Relaxed point defects in Sr3PbO4 (Fmm2)

Each is one defect in a periodic cell, named by the atoms that it adds and removes. Nearby atoms may have rearranged, and its site needn't be the most stable one. Unless it was free, the lattice is the bulk crystal's, which may come from another functional.

Pb in place of one O atom (O23Pb7Sr18, charge -5, atomic moments summing to 0.5 μB), loosely relaxed in r2SCAN:
48
Lattice="7.406 -5.1536 3.6568 7.406 5.1536 3.6568 -7.406 0 7.3136" pbc="T T T"
Pb 1.549 0.035 2.236
O 3.981 -2.446 3.746
O 3.994 2.589 3.791
Sr 4.095 0.041 3.949
Pb -0.474 -0.095 4.16
O 9.231 0.074 5.028
Sr 9.06 -2.258 5.176
Sr 1.768 2.314 5.246
Sr 1.91 -2.344 5.423
O -5.482 -0.04 5.498
Sr 5.676 -2.847 5.572
Sr 5.859 2.774 5.642
Sr 9.601 2.28 5.681
O 2.402 0.024 5.896
O -2.233 0.159 5.898
O 5.472 0.178 5.983
O 7.513 -2.229 7.125
O 3.714 -2.758 7.254
O 0.056 -2.433 7.3
Pb 11.002 -0.274 7.308
Sr -0.051 0.054 7.335
O 7.753 2.238 7.264
O 0.009 2.571 7.259
Pb -3.898 -0.062 7.433
O 3.734 2.551 7.366
Sr 3.713 5.07 7.36
Sr 7.455 0.007 7.474
Pb 3.839 0.152 7.476
O 12.613 -0.036 8.666
Sr 1.871 -2.608 9.043
Sr -2.033 2.495 9.032
Sr 5.54 -2.617 9.072
Sr -1.843 -2.517 9.13
Sr 1.869 2.59 9.142
O -1.767 0.006 9.172
Sr 5.639 2.615 9.219
O 1.535 0.058 9.306
O 5.87 0.024 9.35
O 9.084 -0.142 9.479
O -0.009 -2.715 10.722
O -0.102 2.558 10.655
O 3.667 -2.368 10.809
Sr 3.736 0.015 10.816
Pb -0.031 0.197 10.91
O 3.775 2.409 10.883
Pb 7.462 -0.124 10.971
O 5.094 -0.057 12.898
Sr 7.192 -0.068 14.315
